Relaxed structures: amorphous Si87Al13 oxynitride with 44% N

A learned potential made each cell by melting and quenching, and DFT then relaxed it at 0 K.

A cell of the glass, with its volume free (Al5N27O35Si34), relaxed in r2SCAN+rVV10:
101
Lattice="10.5588 0 0 0 10.5588 0 0 0 10.5588" pbc="T T T"
O 10.13 0.924 0.096
O 6.887 5.305 0.078
Si 7.423 3.78 0.154
Si 9.985 4.79 0.247
Si 2.894 8.904 0.194
Si 2.029 3.025 0.348
O 7.816 7.752 0.302
O 6.142 10.047 0.301
O 2.76 4.406 0.496
O 0.459 3.431 0.558
O 2.944 7.336 0.735
N 1.188 9.343 0.711
Si 3.524 5.823 0.841
Si 4.138 1.118 1.117
Si 7.567 6.375 1.059
N 3.622 10.098 1.328
N 9.095 5.586 1.501
O 2.711 1.973 1.569
N 7.462 3.38 1.856
Si 6.202 10.256 1.892
N 5.518 1.274 2.102
O 6.519 6.719 2.277
O 7.788 10.26 2.26
O 3.657 5.552 2.444
Si 0.959 9.396 2.467
Si 8.685 4.334 2.673
Si 6.265 2.642 2.831
O 10.073 3.531 2.941
N 0.847 0.528 3.038
N 5.356 9.14 2.971
Si 3.687 9.666 3.027
N 10.101 8.568 3.149
O 2.351 8.718 3.146
Si 2.219 1.544 3.19
Si 8.702 9.479 3.324
Si 6.166 7.746 3.499
N 5.032 3.604 3.592
N 2.178 3.212 3.683
Si 3.536 4.441 3.666
O 7.731 8.247 3.878
N 8.326 5.289 3.964
N 3.341 0.513 4.076
Al 9.129 6.981 4.109
Si 0.552 3.555 4.193
N 7.083 2.352 4.356
O 8.951 0.108 4.494
Al 0.135 0.621 4.74
O 0.73 5.073 4.796
O 5.46 7.163 4.803
Si 5.805 3.293 5.132
Si 7.716 1.038 5.24
N 3.42 5.389 5.169
N 0.002 2.37 5.264
Si 7.986 5.169 5.631
O 6.605 10.52 5.58
O 1.271 10.284 5.745
Si 2.836 0.208 5.789
N 6.271 4.804 5.829
Si 4.962 5.977 5.843
N 8.668 6.72 5.885
N 4.834 2.296 6.065
Si 1.779 5.271 6.063
O 4.128 9.85 6.373
O 8.824 4.083 6.534
Al 5.377 0.583 6.625
O 8.416 1.536 6.598
Si 9.622 2.666 6.663
O 2.236 3.89 6.79
O 2.34 8.282 6.886
O 10.246 8.573 6.937
Si 3.534 2.904 7.002
N 2.656 1.423 7.054
Si 9.703 7.038 7.109
N 0.622 6.029 7.195
N 4.692 6.551 7.437
Al 3.903 8.292 7.607
Si 1.093 8.931 7.676
N 10.51 2.324 8.047
Si 1.376 1.403 8.195
N 4.434 3.629 8.332
N 5.574 0.736 8.421
O 8.837 7.026 8.518
N 1.052 10.347 8.632
Si 4.252 5.372 8.662
O 6.778 8.851 8.705
O 2.646 5.619 8.763
Si 1.222 6.302 8.769
O 1.197 7.902 9.022
Si 5.26 2.274 9.098
Si 5.586 9.826 9.349
Si 8.172 8.26 9.359
N 4.01 9.039 9.354
O 1.956 2.149 9.579
O 9.315 9.344 9.617
Al 9.958 2.379 9.786
O 6.563 2.755 9.875
N 8.909 3.811 9.972
O 0.392 5.772 10.035
Si 0.127 10.072 10.104
O 4.637 5.782 10.207
O 4.256 1.907 10.328

A cell of the glass, with its volume free (Al5N27O33Si33), relaxed in r2SCAN+rVV10:
98
Lattice="10.592 0 0 0 10.592 0 0 0 10.592" pbc="T T T"
O 2.407 0.579 0.239
N 3.511 8.672 0.491
O 4.479 3.598 0.59
N 7.086 4.52 0.64
O 5.354 6.75 0.739
N 1.857 3.314 0.841
Si 3.096 4.475 0.802
Si 6.851 6.172 0.863
O 9.938 6.453 0.881
Si 9.477 9.871 1.207
Si 6.384 0.598 1.339
Si 5.896 3.6 1.375
N 8.082 0.227 1.556
O 0.161 0.088 1.784
O 9.532 2.68 1.848
N 6.623 2.193 1.912
O 3.21 5.601 1.998
O 7.609 6.875 2.064
Si 9.243 7.018 2.22
O 9.424 8.612 2.242
Si 3.77 9.266 2.165
N 4.989 10.573 2.223
Si 8.291 1.796 2.295
Al 0.627 3.039 2.256
O 5.556 4.659 2.563
O 0.823 4.642 2.78
O 2.468 10.021 2.871
Si 1.038 0.217 3.15
O 1.205 1.787 3.349
N 4.148 8.012 3.282
Si 3.494 6.44 3.356
Si 4.741 0.959 3.695
N 9.704 6.369 3.705
N 4.231 2.501 3.78
O 8.144 1.647 3.922
Si 5.067 3.895 3.912
Si 0.646 5.623 3.976
O 2.021 6.602 4.088
O 0.298 10.106 4.454
O 6.57 3.753 4.551
N 4.279 5.366 4.629
O 7.095 6.426 4.729
Si 7.852 2.85 4.949
N 4.966 0.027 5.037
O 9.239 3.66 4.976
Si 8.685 6.677 5.023
Al 4.446 8.86 4.953
N 0.87 4.942 5.497
Si 5.714 6.081 5.534
Si 9.96 9.728 5.741
N 9.28 8.156 5.755
Al 2.585 5.334 5.888
N 5.134 7.552 6.044
O 8.806 0.234 6.076
Si 10.051 4.394 6.19
N 7.377 2.448 6.526
N 9.014 5.74 6.501
N 3.366 9.237 6.62
O 5.82 4.913 6.696
Al 4.807 0.211 6.905
O 2.579 1.112 7.054
Si 7.895 0.951 7.207
O 4.826 2.351 7.222
Si 6.167 3.407 7.234
Si 9.129 7.28 7.241
N 0.388 9.85 7.162
N 2.763 6.606 7.29
Si 4.016 7.738 7.283
Si 2.067 10.119 7.261
O 10.358 3.321 7.372
N 2.809 4.088 7.351
O 7.558 7.702 7.622
N 6.53 0.094 7.656
Si 3.231 2.509 7.685
Si 2.901 5.385 8.4
O 8.833 1.39 8.492
N 10.266 7.48 8.452
Si 9.851 2.629 8.743
O 6.599 3.802 8.75
N 4.899 7.41 8.783
Si 0.128 9.117 8.766
Si 6.634 7.621 8.925
O 1.857 9.511 8.937
N 4.299 10.338 8.858
Si 5.956 10.351 9.193
O 3.107 2.408 9.261
O 0.507 1.965 9.533
O 9.132 3.904 9.496
Si 7.68 4.571 9.68
N 7.627 6.454 9.837
O 6.69 8.991 9.816
N 3.135 5.689 10.043
Si 3.135 9.982 9.996
Al 9.443 7.345 10.084
N 9.817 9.234 10.222
Si 1.94 2.072 10.329
O 6.142 0.836 10.362
Si 4.138 7.17 10.35

A cell of the glass, with its volume free (Al5N27O35Si34), relaxed in r2SCAN+rVV10:
101
Lattice="10.6972 0 0 0 10.6972 0 0 0 10.6972" pbc="T T T"
N 10.507 1.144 0.167
Si 3.35 9.99 0.204
N 2.231 2.847 0.345
O 8.373 2.794 0.347
Si 8.7 1.185 0.515
O 3.913 5.022 0.558
N 0.201 7.649 0.747
O 2.777 8.597 0.772
Si 3.623 2.141 0.907
N 9.393 5.139 1.194
O 6.118 9.439 1.182
O 3.773 0.467 1.34
O 8.273 7.618 1.456
Si 9.676 6.785 1.636
Si 1.362 8.554 1.614
Si 2.993 4.396 1.804
O 0.969 10.028 2.022
N 8.81 0.539 2.065
Si 6.921 8.229 2.114
Al 10.666 0.837 2.156
O 10.683 2.616 2.227
N 1.329 4.876 2.207
N 3.877 2.983 2.345
Si 10.402 4.158 2.333
O 5.901 7.002 2.387
Al 5.119 10.554 2.434
O 3.588 5.593 2.862
N 6.155 1.177 3.046
O 2.023 7.634 2.985
O 4.082 9.352 3.031
Si 7.637 0.363 3.263
N 10.322 6.711 3.286
Si 5.06 6.025 3.433
Si 1.299 6.098 3.365
N 7.312 9.238 3.424
Al 5.314 2.822 3.497
O 9.51 4.363 3.744
N 5.899 4.621 3.908
Si 3.333 8.303 3.916
O 0.292 0.759 4.037
Si 9.401 5.831 4.489
N 4.409 7.21 4.605
O 8.383 0.711 4.703
O 1.642 5.436 4.817
Si 8.086 8.521 4.79
O 9.627 9.126 4.864
N 8.035 6.786 5.004
O 2.425 9.022 5.049
Si 9.809 0.028 5.072
Si 1.064 1.501 5.371
N 2.696 1.117 5.485
N 5.129 2.761 5.475
Si 5.918 4.248 5.584
N 4.774 10.541 5.836
O 10.113 5.555 5.941
Si 3.086 10.189 5.92
N 0.503 2.985 6.01
Si 0.787 4.669 6.015
O 7.328 9.17 6.035
Si 4.286 1.533 6.182
Si 4.485 7.025 6.313
N 10.667 0.562 6.41
N 7.53 4.351 6.422
N 5.55 5.723 6.433
Si 7.281 6.068 6.442
Si 5.957 9.67 6.711
O 2.968 6.937 6.858
Si 10.444 1.995 7.344
N 5.286 8.204 7.333
O 1.504 4.919 7.437
O 2.797 9.896 7.489
N 8.835 2.242 7.823
O 7.577 6.851 7.825
O 6.514 10.669 7.835
N 4.087 1.576 7.937
Si 7.858 3.627 7.912
Si 1.962 6.371 7.986
O 0.659 7.233 8.322
Al 7.538 1.141 8.519
O 6.497 2.712 8.478
N 0.804 1.751 8.648
Si 6.252 7.47 8.584
Si 3.498 0.11 8.651
O 4.352 4.205 8.763
Si 4.879 2.705 8.941
O 8.244 4.614 9.176
O 10.441 9.675 9.198
O 2.791 6.259 9.354
O 5.427 6.433 9.516
Si 0.589 0.288 9.554
O 6.925 8.539 9.589
Al 0.13 8.088 9.665
Si 4.136 5.48 9.759
N 4.654 10.06 9.782
N 2.255 0.004 9.863
O 10.594 3.885 9.988
N 7.545 0.431 10.197
Si 0.813 2.58 10.216
Si 6.348 9.915 10.215
O 4.838 2.21 10.477
Si 9.078 4.163 10.522

A cell of the glass, with its volume free (Al5N27O35Si34), relaxed in r2SCAN+rVV10:
101
Lattice="10.813 0 0 0 10.813 0 0 0 10.813" pbc="T T T"
Si 7.943 7.556 0.01
Si 1.937 7.759 0.146
N 7.864 0.148 0.185
N 10.475 0.318 0.233
N 2.486 0.088 0.397
Si 3.929 0.82 0.703
O 1.14 4.556 0.712
O 8.882 2.81 0.905
O 7.599 6.209 0.858
N 9.124 8.458 0.92
Si 9.162 10.135 0.856
O 5.156 10.537 0.942
O 4.466 4.569 1.149
Si 4.41 6.2 1.073
O 2.889 6.767 1.065
Si 10.652 7.71 1.198
Si 4.677 3.016 1.302
N 1.154 8.75 1.329
N 3.451 2.021 1.908
Al 0.164 0.692 2.029
Al 2.41 9.764 2.044
O 0.703 2.32 2.101
O 5.837 2.365 2.215
Si 0.588 4.923 2.179
Si 8.713 3.357 2.406
Si 7.027 5.924 2.397
N 10.718 6.535 2.372
N 5.463 6.697 2.36
O 9.467 10.654 2.49
N 7.255 4.284 2.844
Si 2.087 1.921 2.87
O 3.739 9.107 2.856
O 1.654 0.261 2.969
N 9.952 4.336 2.951
O 1.847 4.818 3.212
Al 5.064 8.195 3.305
N 8.17 2.012 3.44
O 8.132 6.653 3.387
Si 6.654 2.81 3.548
Si 9.605 5.956 3.522
Si 8.914 0.598 3.947
O 10.406 0.926 4.471
N 1.921 2.472 4.468
O 3.947 4.215 4.515
Si 2.289 4.201 4.645
O 6.1 8.646 4.57
O 8.147 10.226 4.726
O 10.175 6.066 5.026
N 5.982 2.5 5.092
Si 0.882 1.438 5.364
Si 6.924 9.562 5.597
Si 4.686 3.473 5.755
O 1.585 0.062 5.947
N 1.82 4.782 6.136
N 5.995 0.044 6.329
Si 6.696 1.584 6.39
O 8.349 1.552 6.383
O 5.644 4.58 6.539
Si 9.79 5.847 6.565
O 3.604 2.747 6.743
O 8.364 6.637 6.695
N 0.371 2.207 6.778
O 9.399 4.319 7.022
Al 1.923 3.211 7.242
N 7.064 8.859 7.215
Si 9.727 1.476 7.363
Si 0.988 10.377 7.386
O 10.167 10.666 7.446
O 1.585 8.868 7.504
Si 1.753 5.652 7.604
N 0.152 6.438 7.692
O 4.258 9.134 7.708
Si 5.716 9.844 7.695
N 6.123 2.35 7.895
Si 7.518 7.334 7.87
Si 6.091 4.087 8.016
N 3.173 6.654 8.042
O 6.029 6.71 8.171
Si 2.939 8.343 8.226
Si 9.04 3.891 8.58
O 1.545 0.291 8.737
N 1.806 4.327 8.713
O 7.494 4.436 8.72
N 9.173 2.197 8.809
Si 4.649 6.157 8.863
O 4.853 4.538 8.953
Si 5.504 1.556 9.198
N 5.784 10.723 9.179
Si 10.223 6.417 9.276
N 8.591 7.189 9.269
N 10.052 4.706 9.674
O 2.802 8.534 9.84
Si 0.813 3.97 10.031
O 0.984 2.34 10.176
Si 1.215 0.724 10.27
O 4.857 6.637 10.393
Al 9.027 1.583 10.517
N 0.422 7.101 10.455
N 4.771 2.09 10.583
O 6.667 8.581 10.678
Si 6.387 10.182 10.726

A cell of the glass, with its volume free (Al5N27O35Si34), relaxed in r2SCAN+rVV10:
101
Lattice="10.9153 0 0 0 10.9153 0 0 0 10.9153" pbc="T T T"
N 10.433 5.149 0.096
O 4.659 6.865 0.24
Si 8.244 8.367 0.152
Si 3.126 2.7 0.373
O 9.349 0.234 0.546
Si 9.225 3.986 0.541
O 0.741 7.575 0.48
Al 1.687 0.227 0.638
N 1.7 3.622 0.686
O 2.708 9.68 1.004
Si 10.718 6.494 1.093
Si 6.524 4.471 1.271
O 7.549 9.245 1.341
O 9.123 7.23 1.373
N 10.011 2.817 1.478
O 6.372 2.879 1.52
N 8.171 4.82 1.601
N 5.279 0.215 1.678
Si 9.933 1.097 1.728
Si 4.799 7.087 1.821
N 0.778 1.091 1.917
N 3.794 2.64 1.944
Si 0.776 2.857 1.91
Si 3.988 10.008 2.013
Si 5.275 1.857 2.221
N 5.077 8.714 2.191
N 6.122 5.954 2.297
Si 7.922 6.358 2.265
Si 6.394 9.898 2.299
O 3.428 6.457 2.401
O 0.434 6.011 2.515
N 9.528 0.583 3.238
O 3.239 10.455 3.38
N 1.226 2.997 3.588
Al 3.207 2.983 3.674
O 5.465 2.026 3.82
N 7.77 7.068 3.822
N 6.92 10.479 3.78
Al 0.157 1.261 3.983
Si 3.487 6.215 4.026
Si 0.627 6.562 4.054
N 10.563 7.917 4.158
O 3.379 4.634 4.281
Si 6.261 6.227 4.32
Si 8.479 10.754 4.292
O 4.852 7.074 4.389
N 2.186 7.143 4.647
Si 2.589 0.065 4.758
Si 8.975 7.836 4.831
N 0.915 10.712 4.754
N 0.053 5.237 4.975
Al 6.31 1.092 5.052
N 3.073 1.66 5.073
Si 0.621 3.624 5.079
Si 10.9 9.342 5.144
O 10.308 2.459 5.231
O 8.182 1.097 5.348
N 9.155 9.516 5.276
N 6.151 5.11 5.418
O 8.67 4.215 5.709
Si 8.56 2.602 6.014
Si 2.36 8.203 6.001
O 3.148 9.871 5.964
O 6.797 2.641 6.106
Si 9.688 5.384 6.127
O 9.009 6.849 6.139
O 5.486 0.155 6.242
O 0.866 8.677 6.403
Si 3.101 2.47 6.575
N 1.596 3.434 6.561
Si 5.991 4.025 6.607
O 3.317 7.487 7.043
N 4.436 3.442 7.165
Si 4.259 10.722 7.161
O 8.989 2.427 7.546
O 10.449 5.056 7.51
N 3.509 1.221 7.831
Si 0.815 4.138 7.934
O 6.829 4.428 7.997
O 4.569 9.51 8.174
Si 4.001 7.998 8.436
Si 4.475 2.487 8.636
O 5.223 6.955 8.726
Si 9.61 2.298 9.011
O 9.853 0.688 9.089
O 1.658 5.013 9.075
O 6.014 2.272 9.174
N 0.199 3.087 9.176
Si 6.93 3.635 9.415
O 2.829 8.122 9.494
O 3.803 3.274 9.914
N 9.226 8.939 9.934
N 8.486 3.201 10.064
Si 5.835 6.431 10.131
Si 9.953 10.381 10.142
Si 0.822 4.267 10.295
O 0.711 10.151 10.439
N 6.206 4.785 10.52
O 7.166 7.258 10.578
Al 1.777 8.679 10.673
O 2.833 1.195 10.799

A cell of the glass, with its volume free (Al5N27O33Si33), relaxed in r2SCAN+rVV10:
98
Lattice="10.8392 0 0 0 10.8392 0 0 0 10.8392" pbc="T T T"
N 7.156 4.191 0.061
N 4.451 4.715 0.223
O 2.94 0.417 0.589
O 0.887 1.89 0.694
O 8.075 9.548 0.708
Si 4.487 3.149 0.862
O 0.691 7.428 0.906
Si 10.088 2.036 1.254
Si 2.183 1.382 1.648
O 2.969 2.885 1.689
N 2.154 5.309 1.681
O 9.806 0.616 1.879
N 5.595 2.642 1.886
Al 6.95 3.961 1.902
O 9.955 3.296 2.231
O 6.849 5.68 2.214
Si 1.01 6.482 2.177
Si 7.455 9.698 2.233
O 6.854 0.37 2.253
N 6.36 8.515 2.532
Si 6.095 6.976 2.697
Si 2.501 4.089 2.881
O 0.508 9.825 2.989
Si 6.341 1.668 3.066
N 10.492 5.747 3.095
O 2.09 1.002 3.158
Si 10.003 10.759 3.311
N 7.492 2.918 3.393
O 4.744 6.531 3.483
N 8.671 9.711 3.526
Si 10.421 4.08 3.587
N 1.488 7.32 3.644
O 3.932 4.133 3.658
N 1.214 3.534 3.845
Si 1.042 8.867 4.123
O 10.473 1.008 4.397
O 5.612 1.178 4.436
Si 0.054 6.693 4.448
Al 1.207 1.755 4.528
Si 4.847 5.237 4.466
O 10.391 8.264 4.808
Si 7.603 3.711 4.851
N 6.567 5.174 4.886
N 9.385 3.984 5.029
Si 8.731 8.906 5.063
O 8.029 7.41 5.196
O 1.836 9.48 5.367
O 4.188 8.184 5.468
O 10.782 6.048 5.892
N 4.123 5.283 6.019
Al 5.927 1.266 6.133
O 1.851 1.582 6.136
Si 7.189 6.31 6.083
N 6.769 2.961 6.261
Si 3.032 8.957 6.336
N 8.76 9.854 6.359
Si 9.804 4.876 6.483
Si 4.32 6.907 6.556
O 4.312 2.102 6.916
Al 4.91 3.835 6.942
N 8.218 5.276 7.056
N 5.983 7.008 7.119
Si 2.962 1.14 7.152
N 3.513 10.37 7.194
N 6.247 10.662 7.254
N 2.903 7.563 7.405
Si 7.342 3.834 7.665
O 10.755 4.452 7.749
Si 7.821 10.041 7.676
Si 4.956 10.084 8.166
N 5.851 4.244 8.439
N 8.4 2.978 8.605
Si 6.224 7.648 8.736
O 2.528 1.36 8.844
O 10.813 1.713 8.787
N 7.568 8.674 8.833
N 4.76 8.558 8.948
N 8.569 0.059 9.024
Si 3.152 7.89 9.071
Si 9.245 1.578 9.167
Si 0.237 5.098 9.223
O 0.414 6.703 9.206
O 4.864 0.148 9.518
Al 1.226 2.476 9.645
O 1.911 8.786 9.705
N 1.641 4.273 9.861
O 6.188 6.515 9.885
Si 5.891 4.925 10.031
O 3.089 6.597 10.047
Si 8.562 9.478 10.022
Si 3.644 0.936 10.058
O 10.104 8.917 10.1
Si 8.568 3.717 10.178
O 9.767 4.835 10.166
Si 0.546 7.986 10.203
O 4.146 2.401 10.327
N 9.163 2.24 10.777
Si 2.803 5.21 10.831
